Relaxed surfaces of MgZrSb2O8 (Immm)

Miller indices refer to the conventional cell with roughly a = 6.9 Å, b = 6.6 Å, c = 6.2 Å. A slab's termination, or an adsorbate's site, needn't be the most stable one. Unless it was free, the lattice is the bulk crystal's, which may come from another functional.

A (100) slab (3 Mg, 24 O, 6 Sb and 3 Zr atoms), relaxed in r2SCAN:
36
Lattice="6.2339 0 0 0 6.5985 0 0 0 24.4742" pbc="T T F"
O 0 0 7.453
O 3.117 0 7.501
Sb 1.546 0 8.683
Sb 4.688 0 8.683
O 1.556 1.993 8.711
O 4.678 1.993 8.711
O 1.556 4.605 8.711
O 4.678 4.605 8.711
Zr 0 3.299 8.929
Mg 3.117 3.299 8.903
O 0 0 10.049
O 3.117 0 10.089
O 3.117 3.299 10.938
O 0 3.299 10.971
Mg 0 0 12.237
Zr 3.117 0 12.237
O 1.554 1.368 12.237
O 4.68 1.368 12.237
Sb 1.6 3.299 12.237
Sb 4.634 3.299 12.237
O 1.554 5.23 12.237
O 4.68 5.23 12.237
O 0 3.299 13.503
O 3.117 3.299 13.536
O 0 0 14.425
O 3.117 0 14.385
Zr 0 3.299 15.545
Mg 3.117 3.299 15.571
Sb 1.546 0 15.791
Sb 4.688 0 15.791
O 1.556 1.993 15.763
O 4.678 1.993 15.763
O 1.556 4.605 15.763
O 4.678 4.605 15.763
O 0 0 17.021
O 3.117 0 16.973
